Relaxed structures from a DFT study of an adlayer of SiH3 on Si-terminated TaSi2(10-12)

They can include metastable forms and reference structures, such as a clean host or a free molecule. Learned potentials proposed many of the starting structures, and made any amorphous part.

A slab (H36Si72Ta27), relaxed in rev-vdW-DF2 with the first 45 atoms held:
135
Lattice="14.3049 0 0 -4.6427 10.6756 0 0 0 25" pbc="T T F"
Si 10.787 1.638 6
Si 6.519 2.264 6.038
Si -0.298 5.197 6
Si 9.74 5.822 6.038
Si 2.923 8.755 6
Si -1.344 9.381 6.038
Si 13.721 0.529 6.488
Si 2.636 4.087 6.488
Si 5.857 7.646 6.488
Ta 8.317 0.564 6.88
Si 4.068 1.101 6.86
Ta 11.538 4.123 6.88
Si 7.289 4.66 6.86
Ta 0.454 7.681 6.88
Si 10.509 8.218 6.86
Ta 0.257 3.004 7.31
Ta 3.478 6.563 7.31
Ta 6.698 10.121 7.31
Ta 1.67 0.107 7.74
Ta 4.891 3.665 7.74
Ta 8.112 7.224 7.74
Si 9.069 3.049 7.759
Si -2.015 6.607 7.759
Si 1.205 10.166 7.759
Si 12.182 1.921 8.132
Si 1.098 5.48 8.132
Si 4.319 9.038 8.132
Si 6.761 2.045 8.581
Si 2.493 2.671 8.62
Si 9.981 5.604 8.581
Si 5.714 6.229 8.62
Si -1.103 9.162 8.581
Si 8.935 9.788 8.62
Si 9.695 0.936 9.069
Si -1.389 4.494 9.069
Si 1.831 8.053 9.069
Si 0.042 1.508 9.442
Si 3.263 5.067 9.442
Si 6.483 8.625 9.442
Ta 4.291 0.971 9.461
Ta 7.512 4.53 9.461
Ta 10.733 8.088 9.461
Ta 10.536 3.411 9.891
Ta -0.548 6.97 9.891
Ta 2.672 10.528 9.891
Ta 11.949 0.517 10.344
Si 5.033 3.446 10.311
Ta 0.865 4.075 10.344
Si 8.254 7.004 10.311
Ta 4.085 7.634 10.344
Si -2.83 10.563 10.311
Si 8.183 2.296 10.678
Si 11.404 5.855 10.678
Si 0.32 9.414 10.678
Si 2.741 2.476 11.133
Si 5.962 6.035 11.133
Si 9.183 9.593 11.133
Si 12.78 3.088 11.168
Si 1.696 6.646 11.168
Si 4.917 10.205 11.168
Si 5.674 1.319 11.716
Si 8.895 4.878 11.716
Si -2.189 8.437 11.716
Ta 0.259 1.387 12.095
Ta 3.48 4.945 12.095
Ta 6.701 8.504 12.095
Si 10.311 1.903 12.213
Si -0.774 5.462 12.213
Si 2.447 9.02 12.212
Ta 3.254 0.254 12.411
Ta 6.475 3.813 12.411
Ta 9.696 7.371 12.411
Ta 7.923 0.859 12.796
Ta 11.144 4.418 12.796
Ta 0.059 7.976 12.796
Si 12.131 0.42 13.008
Si 1.047 3.979 13.008
Si 4.267 7.537 13.008
Si 4.248 2.655 13.382
Si 7.469 6.213 13.382
Si -3.616 9.772 13.382
Si 8.696 3.216 13.605
Si -2.388 6.775 13.605
Si 0.833 10.333 13.605
Si 13.001 2.851 13.773
Si 1.917 6.41 13.773
Si 5.137 9.967 13.773
H 0.327 1.243 13.937
Si 1.973 1.886 13.937
H 3.548 4.802 13.937
Si 5.194 5.444 13.937
H 6.769 8.36 13.937
Si 8.414 9.002 13.937
H 3.008 0.284 14.221
H 6.23 3.841 14.221
H 9.451 7.4 14.22
H 8.023 1.128 14.715
H 11.243 4.687 14.715
H 0.16 8.246 14.714
Si 6.848 0.201 15.329
Si 10.069 3.759 15.329
Si -1.017 7.322 15.329
H 1.796 1.873 15.416
H 5.017 5.43 15.416
H 8.237 8.987 15.416
H 10.696 2.501 15.824
Si 4.244 2.713 15.824
H -0.392 6.065 15.829
Si 7.465 6.271 15.824
H 2.832 9.619 15.825
Si -3.622 9.832 15.824
Si -0.983 2.871 16.16
Si 2.237 6.429 16.159
Si 5.458 9.988 16.159
H -0.005 0.12 16.325
H 3.221 3.678 16.327
H 6.442 7.235 16.327
H 3.923 1.355 16.36
H 5.569 3.14 16.366
H 7.145 4.912 16.359
H 8.79 6.698 16.366
H 10.363 8.474 16.361
H -2.299 10.261 16.367
H 6.515 1.096 16.468
H 9.736 4.654 16.468
H -1.35 8.22 16.465
H 9.407 0.548 16.647
H 0.446 2.997 16.576
H -1.676 4.108 16.647
H 3.666 6.555 16.576
H 1.544 7.666 16.647
H 6.888 10.116 16.574
H 12.73 1.705 16.881
H 1.645 5.262 16.879
H 4.868 8.82 16.88

A slab (H36Si72Ta27), relaxed in rev-vdW-DF2 with the first 45 atoms held:
135
Lattice="14.3049 0 0 -4.6427 10.6756 0 0 0 25" pbc="T T F"
Si 10.787 1.638 6
Si 6.519 2.264 6.038
Si -0.298 5.197 6
Si 9.74 5.822 6.038
Si 2.923 8.755 6
Si -1.344 9.381 6.038
Si 13.721 0.529 6.488
Si 2.636 4.087 6.488
Si 5.857 7.646 6.488
Ta 8.317 0.564 6.88
Si 4.068 1.101 6.86
Ta 11.538 4.123 6.88
Si 7.289 4.66 6.86
Ta 0.454 7.681 6.88
Si 10.509 8.218 6.86
Ta 0.257 3.004 7.31
Ta 3.478 6.563 7.31
Ta 6.698 10.121 7.31
Ta 1.67 0.107 7.74
Ta 4.891 3.665 7.74
Ta 8.112 7.224 7.74
Si 9.069 3.049 7.759
Si -2.015 6.607 7.759
Si 1.205 10.166 7.759
Si 12.182 1.921 8.132
Si 1.098 5.48 8.132
Si 4.319 9.038 8.132
Si 6.761 2.045 8.581
Si 2.493 2.671 8.62
Si 9.981 5.604 8.581
Si 5.714 6.229 8.62
Si -1.103 9.162 8.581
Si 8.935 9.788 8.62
Si 9.695 0.936 9.069
Si -1.389 4.494 9.069
Si 1.831 8.053 9.069
Si 0.042 1.508 9.442
Si 3.263 5.067 9.442
Si 6.483 8.625 9.442
Ta 4.291 0.971 9.461
Ta 7.512 4.53 9.461
Ta 10.733 8.088 9.461
Ta 10.536 3.411 9.891
Ta -0.548 6.97 9.891
Ta 2.672 10.528 9.891
Ta 11.945 0.507 10.349
Si 5.04 3.463 10.309
Ta 0.859 4.079 10.33
Si 8.26 7.006 10.326
Si -2.834 10.571 10.324
Ta 4.08 7.626 10.36
Si 8.174 2.285 10.688
Si 11.398 5.853 10.689
Si 0.29 9.431 10.694
Si 2.737 2.464 11.124
Si 5.99 6.016 11.13
Si 9.202 9.586 11.141
Si 12.787 3.068 11.162
Si 1.679 6.659 11.189
Si 4.926 10.182 11.285
Si 8.895 4.871 11.73
Si -2.178 8.428 11.743
Si 5.691 1.3 11.774
Ta 6.751 8.46 11.976
Si 10.308 1.964 12.103
Ta 3.457 4.994 12.055
Si 2.421 9.013 12.083
Ta 0.306 1.411 12.169
Si -0.772 5.485 12.18
Ta 3.268 0.215 12.397
Ta 6.423 3.817 12.462
Ta 9.684 7.363 12.455
Ta 11.167 4.407 12.814
Ta 7.978 0.872 12.901
Ta 0.092 8 12.857
Si 12.196 0.394 12.987
Si 1.018 3.908 12.951
Si 4.453 7.563 12.982
Si 4.121 2.688 13.121
Si 7.401 6.216 13.429
Si -3.686 9.769 13.411
Si -2.374 6.784 13.62
Si 8.646 3.27 13.669
Si 0.885 10.416 13.742
Si -1.24 2.92 13.801
Si 1.636 6.094 13.82
H 6.555 8.515 13.804
H 3.47 4.844 13.894
Si 8.266 8.947 13.944
H 0.454 1.214 13.996
Si 5.102 5.41 13.998
Si 2.147 1.907 14.067
H 2.9 0.304 14.234
Si 10.158 0.51 14.312
H 5.911 3.709 14.252
H 9.386 7.355 14.265
Si 3.765 9.412 14.339
H 7.657 1.311 14.621
H 11.341 4.592 14.723
H 0.235 8.247 14.775
H 5.416 9.704 15.002
Si 9.899 4.209 15.342
Si -1.133 7.592 15.362
H 7.976 8.969 15.407
H 1.946 1.908 15.54
H 4.832 5.436 15.464
H 10.339 1.233 15.607
H 4.684 2.089 15.66
Si -3.869 9.907 15.844
Si 5.249 0.714 15.882
Si 7.195 6.468 15.88
H 2.833 4.099 16.015
H 9.591 5.519 15.964
Si 2.019 5.352 16.075
H 13.927 0.113 16.201
Si -1.07 2.8 16.192
H -0.611 6.511 16.237
H 6.051 7.361 16.237
H -1.574 8.741 16.184
H 10.301 3.24 16.394
H 10.181 8.539 16.394
H 6.963 5.105 16.462
H 8.405 7.04 16.538
H -2.672 10.477 16.525
Si 3.278 9.127 16.641
H 6.505 0.895 16.663
H 0.287 2.518 16.742
H -1.497 4.147 16.691
H -0.378 10.645 16.729
H 12.294 1.786 16.757
H 0.759 5.029 16.797
H 2.766 6.327 16.919
H 1.85 8.851 16.984
H 4.136 8.018 17.142
H 3.739 10.395 17.279

A slab (H36Si72Ta27), relaxed in rev-vdW-DF2 with the first 45 atoms held:
135
Lattice="14.3049 0 0 -4.6427 10.6756 0 0 0 25" pbc="T T F"
Si 10.787 1.638 6
Si 6.519 2.264 6.038
Si -0.298 5.197 6
Si 9.74 5.822 6.038
Si 2.923 8.755 6
Si -1.344 9.381 6.038
Si 13.721 0.529 6.488
Si 2.636 4.087 6.488
Si 5.857 7.646 6.488
Ta 8.317 0.564 6.88
Si 4.068 1.101 6.86
Ta 11.538 4.123 6.88
Si 7.289 4.66 6.86
Ta 0.454 7.681 6.88
Si 10.509 8.218 6.86
Ta 0.257 3.004 7.31
Ta 3.478 6.563 7.31
Ta 6.698 10.121 7.31
Ta 1.67 0.107 7.74
Ta 4.891 3.665 7.74
Ta 8.112 7.224 7.74
Si 9.069 3.049 7.759
Si -2.015 6.607 7.759
Si 1.205 10.166 7.759
Si 12.182 1.921 8.132
Si 1.098 5.48 8.132
Si 4.319 9.038 8.132
Si 6.761 2.045 8.581
Si 2.493 2.671 8.62
Si 9.981 5.604 8.581
Si 5.714 6.229 8.62
Si -1.103 9.162 8.581
Si 8.935 9.788 8.62
Si 9.695 0.936 9.069
Si -1.389 4.494 9.069
Si 1.831 8.053 9.069
Si 0.042 1.508 9.442
Si 3.263 5.067 9.442
Si 6.483 8.625 9.442
Ta 4.291 0.971 9.461
Ta 7.512 4.53 9.461
Ta 10.733 8.088 9.461
Ta 10.536 3.411 9.891
Ta -0.548 6.97 9.891
Ta 2.672 10.528 9.891
Si 5.048 3.452 10.308
Ta 0.862 4.079 10.29
Si 8.267 7.003 10.316
Ta 4.069 7.636 10.28
Si -2.828 10.574 10.312
Ta 11.952 0.536 10.421
Si 8.193 2.312 10.707
Si 11.412 5.866 10.695
Si 0.302 9.416 10.685
Si 5.905 6.003 11.121
Si 9.203 9.588 11.139
Si 2.692 2.446 11.208
Si 12.779 3.096 11.191
Si 1.695 6.619 11.163
Si 4.91 10.24 11.191
Si 5.671 1.337 11.709
Si 8.959 4.858 11.747
Si -2.176 8.508 11.664
Ta 0.296 1.428 11.984
Ta 3.516 4.968 12.054
Si -0.704 5.457 12.149
Ta 6.619 8.495 12.064
Si 2.466 9.021 12.119
Si 10.348 1.928 12.237
Ta 3.255 0.221 12.425
Ta 6.51 3.798 12.407
Ta 9.714 7.379 12.412
Ta 7.928 0.862 12.823
Si 4.2 7.385 12.85
Ta 0.095 7.971 12.842
Si 1.104 3.944 12.899
Ta 11.231 4.442 12.887
Si 4.116 2.696 13.138
Si 7.345 6.244 13.063
Si 12.437 0.525 13.154
Si -2.292 6.892 13.537
Si -3.774 9.942 13.454
Si 0.901 10.347 13.528
Si 8.775 3.239 13.712
Si -1.028 2.985 13.836
Si 1.824 6.181 13.806
H 6.227 9.221 13.781
Si 4.559 9.495 13.854
Si 8.311 8.806 13.992
H 9.221 7.264 14.196
H 2.978 0.09 14.342
H 6.265 3.799 14.267
Si 5.048 4.993 14.274
H 0.501 8.4 14.641
H 10.879 4.192 14.726
H 7.986 1.136 14.752
Si 3.117 1.61 14.88
H 5.684 6.219 14.914
H 1.736 2.045 15.203
Si 6.487 0.811 15.264
Si 11.471 0.83 15.3
Si -0.938 7.757 15.269
Si 11.275 5.643 15.365
H 7.958 8.63 15.437
H 10.387 1.845 15.451
H 4.527 4.239 15.464
H 5.941 2.134 15.631
H 6.306 10.177 15.729
H 10.007 6.239 15.854
Si -3.835 9.838 15.9
Si 8.556 3.744 16.041
H 3.876 1.304 16.127
Si 2.374 5.707 16.108
H -1.368 8.945 16.052
Si -0.577 3.155 16.195
H 7.746 4.99 16.244
H -0.404 6.73 16.195
Si 4.313 8.954 16.16
H 12.509 1.08 16.33
H 2.359 4.228 16.329
H 0.034 4.509 16.358
H 3.749 6.176 16.431
H 2.938 8.397 16.359
H 10.496 8.415 16.354
H 6.799 0.015 16.48
H -2.229 5.206 16.532
H -2.666 10.538 16.52
H 9.267 10.458 16.508
H 5.341 7.967 16.611
H 9.867 3.924 16.744
H 0.352 2.153 16.794
H 7.871 2.636 16.776
H 12.492 3.169 17.028
H 4.408 10.175 17.015
H 1.471 6.363 17.101

A slab (H39Si73Ta27), relaxed in rev-vdW-DF2 with the first 45 atoms held:
139
Lattice="14.3049 0 0 -4.6427 10.6756 0 0 0 25" pbc="T T F"
Si 10.787 1.638 6
Si 6.519 2.264 6.038
Si -0.298 5.197 6
Si 9.74 5.822 6.038
Si 2.923 8.755 6
Si -1.344 9.381 6.038
Si 13.721 0.529 6.488
Si 2.636 4.087 6.488
Si 5.857 7.646 6.488
Ta 8.317 0.564 6.88
Si 4.068 1.101 6.86
Ta 11.538 4.123 6.88
Si 7.289 4.66 6.86
Ta 0.454 7.681 6.88
Si 10.509 8.218 6.86
Ta 0.257 3.004 7.31
Ta 3.478 6.563 7.31
Ta 6.698 10.121 7.31
Ta 1.67 0.107 7.74
Ta 4.891 3.665 7.74
Ta 8.112 7.224 7.74
Si 9.069 3.049 7.759
Si -2.015 6.607 7.759
Si 1.205 10.166 7.759
Si 12.182 1.921 8.132
Si 1.098 5.48 8.132
Si 4.319 9.038 8.132
Si 6.761 2.045 8.581
Si 2.493 2.671 8.62
Si 9.981 5.604 8.581
Si 5.714 6.229 8.62
Si -1.103 9.162 8.581
Si 8.935 9.788 8.62
Si 9.695 0.936 9.069
Si -1.389 4.494 9.069
Si 1.831 8.053 9.069
Si 0.042 1.508 9.442
Si 3.263 5.067 9.442
Si 6.483 8.625 9.442
Ta 4.291 0.971 9.461
Ta 7.512 4.53 9.461
Ta 10.733 8.088 9.461
Ta 10.536 3.411 9.891
Ta -0.548 6.97 9.891
Ta 2.672 10.528 9.891
Ta 11.952 0.514 10.336
Si 5.03 3.449 10.31
Ta 0.859 4.064 10.33
Si 8.268 7.01 10.321
Ta 4.084 7.629 10.321
Si -2.822 10.551 10.313
Si 8.179 2.301 10.676
Si 11.408 5.86 10.712
Si 0.319 9.415 10.67
Si 2.738 2.462 11.118
Si 5.958 6.047 11.135
Si 9.186 9.579 11.138
Si 12.775 3.093 11.184
Si 1.704 6.654 11.19
Si 4.917 10.203 11.159
Si 5.676 1.331 11.723
Si 8.909 4.882 11.714
Si -2.202 8.428 11.753
Ta 0.261 1.386 12.108
Ta 3.463 4.939 12.075
Ta 6.722 8.513 12.08
Si 10.307 1.92 12.207
Si 2.447 9.025 12.219
Si -0.788 5.5 12.266
Ta 3.267 0.255 12.409
Ta 6.454 3.84 12.409
Ta 9.726 7.353 12.428
Ta 7.936 0.873 12.787
Ta 11.148 4.428 12.845
Ta 0.058 7.983 12.785
Si 1.036 3.906 12.936
Si 4.303 7.594 12.948
Si 12.119 0.38 12.979
Si 4.228 2.638 13.331
Si 7.461 6.215 13.373
Si -3.601 9.752 13.376
Si 8.664 3.233 13.578
Si 0.835 10.302 13.635
Si 12.86 2.681 13.792
Si 1.579 6.122 13.8
Si -2.274 6.838 13.839
Si 5.166 9.978 13.763
H 0.347 1.222 13.948
H 3.535 4.822 13.93
Si 5.122 5.511 13.932
H 6.787 8.331 13.918
Si 8.433 8.977 13.937
Si 1.995 1.867 13.968
H 3.018 0.286 14.228
H 6.11 3.993 14.216
H 9.46 7.388 14.242
H 7.927 1.116 14.75
H 11.182 4.521 14.824
Si 2.334 10.632 15.33
H 1.846 1.893 15.448
Si 10.007 3.573 15.359
H 4.931 5.637 15.401
Si 0.223 8.219 15.4
H 8.22 9.011 15.408
H 3.142 9.387 15.389
H 10.566 2.215 15.626
Si 4.751 2.481 15.675
H 6.228 2.312 15.779
Si 7.405 6.212 15.811
Si -3.617 9.827 15.804
H 2.389 4.029 15.943
H -0.34 6.986 16.049
Si 1.969 5.45 16.075
H 1.552 8.238 16.116
H -0.528 9.338 16.064
H 0.055 0.189 16.232
Si 13.093 2.432 16.182
Si 5.403 9.792 16.16
H 4.056 1.338 16.348
H 7.019 4.847 16.284
Si -2.352 6.616 16.255
H 6.425 7.202 16.337
H 10.184 8.531 16.335
H 4.48 3.731 16.434
H 10.517 6.247 16.43
H 8.735 6.563 16.376
H -2.294 10.167 16.393
H 0.202 2.587 16.64
H 9.601 4.239 16.62
H 6.814 9.852 16.645
H 9.361 0.334 16.707
H 6.719 0.433 16.712
H 12.539 1.14 16.676
H -1.576 5.409 16.656
H 3.083 6.213 16.721
H 4.761 8.591 16.771
H 12.306 3.504 16.853
H 0.789 5.45 16.983
H -2.111 7.699 17.248

A slab (H39Si73Ta27), relaxed in rev-vdW-DF2 with the first 45 atoms held:
139
Lattice="14.3049 0 0 -4.6427 10.6756 0 0 0 25" pbc="T T F"
Si 10.787 1.638 6
Si 6.519 2.264 6.038
Si -0.298 5.197 6
Si 9.74 5.822 6.038
Si 2.923 8.755 6
Si -1.344 9.381 6.038
Si 13.721 0.529 6.488
Si 2.636 4.087 6.488
Si 5.857 7.646 6.488
Ta 8.317 0.564 6.88
Si 4.068 1.101 6.86
Ta 11.538 4.123 6.88
Si 7.289 4.66 6.86
Ta 0.454 7.681 6.88
Si 10.509 8.218 6.86
Ta 0.257 3.004 7.31
Ta 3.478 6.563 7.31
Ta 6.698 10.121 7.31
Ta 1.67 0.107 7.74
Ta 4.891 3.665 7.74
Ta 8.112 7.224 7.74
Si 9.069 3.049 7.759
Si -2.015 6.607 7.759
Si 1.205 10.166 7.759
Si 12.182 1.921 8.132
Si 1.098 5.48 8.132
Si 4.319 9.038 8.132
Si 6.761 2.045 8.581
Si 2.493 2.671 8.62
Si 9.981 5.604 8.581
Si 5.714 6.229 8.62
Si -1.103 9.162 8.581
Si 8.935 9.788 8.62
Si 9.695 0.936 9.069
Si -1.389 4.494 9.069
Si 1.831 8.053 9.069
Si 0.042 1.508 9.442
Si 3.263 5.067 9.442
Si 6.483 8.625 9.442
Ta 4.291 0.971 9.461
Ta 7.512 4.53 9.461
Ta 10.733 8.088 9.461
Ta 10.536 3.411 9.891
Ta -0.548 6.97 9.891
Ta 2.672 10.528 9.891
Si 5.068 3.44 10.331
Ta 0.88 4.081 10.327
Si 8.239 7.01 10.3
Ta 4.081 7.632 10.274
Si -2.827 10.598 10.338
Ta 11.944 0.53 10.369
Si 8.188 2.307 10.713
Si 11.411 5.873 10.659
Si 0.331 9.431 10.707
Si 1.707 6.643 11.147
Si 2.78 2.478 11.151
Si 12.776 3.079 11.17
Si 4.907 10.194 11.196
Si 5.908 6.002 11.278
Si 9.119 9.559 11.271
Si 5.692 1.283 11.62
Si 8.904 4.846 11.602
Si -2.159 8.495 11.705
Ta 3.504 4.973 11.977
Ta 6.696 8.522 12.016
Ta 0.251 1.4 12.12
Si 10.336 1.951 12.22
Si -0.68 5.465 12.197
Si 2.494 9.042 12.285
Ta 9.735 7.284 12.378
Ta 3.281 0.267 12.471
Ta 6.584 3.726 12.454
Ta 11.159 4.528 12.823
Ta 0.118 7.985 12.819
Ta 7.909 0.885 12.866
Si 4.266 7.414 12.867
Si 12.166 0.315 13.029
Si 1.193 3.963 12.967
Si 7.412 6.235 13.258
Si -3.776 9.742 13.289
Si 4.173 2.812 13.426
Si -2.24 6.86 13.486
Si 2.011 6.359 13.723
Si -1.05 3.274 13.767
Si 4.83 9.553 13.842
Si 8.88 3.324 13.858
Si 0.845 10.392 13.912
H 0.241 1.349 13.97
Si 1.955 1.797 14.032
H 9.594 7.508 14.211
H 2.807 0.2 14.269
H 6.458 3.982 14.275
Si 6.299 2.065 14.442
Si 9.57 5.734 14.461
H 11.256 4.846 14.642
H 7.954 0.969 14.686
H 0.199 7.95 14.777
Si 11.488 1.229 15.121
H 11.211 2.692 15.129
H 5.054 6.642 15.086
Si -1.293 7.793 15.325
H 10.132 0.704 15.426
Si 6.525 6.568 15.367
H 1.718 1.832 15.503
H 8.408 9.445 15.582
Si 9.893 9.544 15.564
Si 3.75 3.467 15.72
H 2.458 4.213 15.797
H -1.661 9.156 15.777
H 6.397 2.311 15.912
H 9.69 6.012 15.926
H 7.065 7.86 15.87
H 2.608 8.264 15.922
Si 2.404 6.78 16.022
Si -0.632 3.545 16.112
H 4.885 4.37 16.056
H 0.206 4.778 16.171
H 10.416 8.296 16.2
H 12.409 0.924 16.255
Si 8.904 3.214 16.307
Si 5.036 9.368 16.292
Si 0.766 10.321 16.338
H 0.653 0.024 16.42
H 6.753 5.539 16.417
H -1.063 6.859 16.459
H 3.692 2.384 16.741
H 3.562 6.19 16.742
H 4.216 0.431 16.772
H 8.835 1.819 16.824
H 10.173 3.833 16.797
H 12.386 3.839 16.811
H 6.392 9.73 16.799
H 4.052 10.361 16.815
H 0.083 2.463 16.855
H 7.786 3.977 16.93
H 1.192 6.548 16.856
H 4.734 8.063 16.949
H 0.586 8.961 16.928
H 6.62 0.242 16.972

A slab (H39Si73Ta27), relaxed in rev-vdW-DF2 with the first 45 atoms held:
139
Lattice="14.3049 0 0 -4.6427 10.6756 0 0 0 25" pbc="T T F"
Si 10.787 1.638 6
Si 6.519 2.264 6.038
Si -0.298 5.197 6
Si 9.74 5.822 6.038
Si 2.923 8.755 6
Si -1.344 9.381 6.038
Si 13.721 0.529 6.488
Si 2.636 4.087 6.488
Si 5.857 7.646 6.488
Ta 8.317 0.564 6.88
Si 4.068 1.101 6.86
Ta 11.538 4.123 6.88
Si 7.289 4.66 6.86
Ta 0.454 7.681 6.88
Si 10.509 8.218 6.86
Ta 0.257 3.004 7.31
Ta 3.478 6.563 7.31
Ta 6.698 10.121 7.31
Ta 1.67 0.107 7.74
Ta 4.891 3.665 7.74
Ta 8.112 7.224 7.74
Si 9.069 3.049 7.759
Si -2.015 6.607 7.759
Si 1.205 10.166 7.759
Si 12.182 1.921 8.132
Si 1.098 5.48 8.132
Si 4.319 9.038 8.132
Si 6.761 2.045 8.581
Si 2.493 2.671 8.62
Si 9.981 5.604 8.581
Si 5.714 6.229 8.62
Si -1.103 9.162 8.581
Si 8.935 9.788 8.62
Si 9.695 0.936 9.069
Si -1.389 4.494 9.069
Si 1.831 8.053 9.069
Si 0.042 1.508 9.442
Si 3.263 5.067 9.442
Si 6.483 8.625 9.442
Ta 4.291 0.971 9.461
Ta 7.512 4.53 9.461
Ta 10.733 8.088 9.461
Ta 10.536 3.411 9.891
Ta -0.548 6.97 9.891
Ta 2.672 10.528 9.891
Ta 11.953 0.499 10.315
Ta 0.866 4.058 10.338
Si 8.247 7.017 10.337
Ta 4.083 7.613 10.278
Si -2.819 10.551 10.315
Si 5.059 3.47 10.364
Si 8.184 2.298 10.643
Si 11.4 5.87 10.698
Si 0.326 9.407 10.671
Si 9.188 9.575 11.131
Si 2.763 2.47 11.15
Si 12.781 3.085 11.162
Si 5.957 6.019 11.241
Si 1.7 6.614 11.176
Si 4.941 10.171 11.154
Si 5.643 1.381 11.684
Si 8.893 4.929 11.717
Si -2.184 8.452 11.761
Ta 0.248 1.375 12.066
Si 10.357 1.838 12.147
Ta 6.707 8.485 12.129
Si 2.49 8.995 12.124
Ta 3.481 4.968 12.157
Si -0.776 5.489 12.215
Ta 3.32 0.255 12.417
Ta 9.725 7.373 12.438
Ta 6.456 3.799 12.595
Ta 7.905 0.863 12.713
Ta 11.171 4.417 12.802
Ta 0.097 7.977 12.799
Si 12.166 0.39 12.939
Si 4.247 7.462 12.854
Si 1.014 3.856 12.962
Si 4.134 2.665 13.442
Si 8.857 3.195 13.418
Si 7.477 6.171 13.433
Si -3.563 9.779 13.393
Si 0.992 10.347 13.545
Si -2.275 6.797 13.739
Si 12.876 2.676 13.764
Si 1.53 6.046 13.835
Si 4.761 9.653 13.766
H 0.273 1.174 13.905
Si 1.928 1.777 13.953
H 3.384 4.953 14.013
H 6.797 8.36 13.979
Si 8.435 9.017 13.971
H 4.003 0.135 14.144
Si 5.053 5.257 14.264
H 9.405 7.446 14.25
H 6.528 3.487 14.49
H 11.217 4.461 14.803
Si 7.082 1.943 14.863
H 5.227 6.62 14.901
H 1.169 10.251 15.142
Si 0.869 8.575 15.233
Si 10.038 3.525 15.316
H 1.703 1.701 15.418
H 8.29 9.168 15.449
H 5.782 1.498 15.497
H 4.765 4.508 15.542
H 10.566 2.16 15.612
H 2.32 8.439 15.607
Si 7.623 6.239 15.842
Si -3.334 9.668 15.795
Si 4.063 2.606 15.994
H -0.905 5.356 15.955
Si -1.943 6.437 16.033
Si 13.124 2.328 16.143
H 7.801 2.433 16.097
Si 4.896 9.545 16.141
Si 1.773 5.774 16.22
H 10.448 8.336 16.233
H -1.908 9.804 16.198
H 3.763 1.159 16.266
H 9.027 6.352 16.333
H 2.854 3.372 16.413
H 7.005 5.005 16.426
H 6.886 7.414 16.392
H 0.513 0.027 16.514
H 12.62 0.977 16.535
H 9.608 4.223 16.548
H 0.13 8.971 16.473
H 0.227 2.467 16.617
H 6.236 10.012 16.62
H 3.868 10.518 16.636
H 1.17 4.515 16.729
H 3.183 5.926 16.694
H 4.609 8.21 16.749
H 11.177 5.885 16.75
H 5.145 3.023 16.942
H 12.329 3.347 16.894
H 0.996 6.879 16.873
H -1.398 7.537 16.87
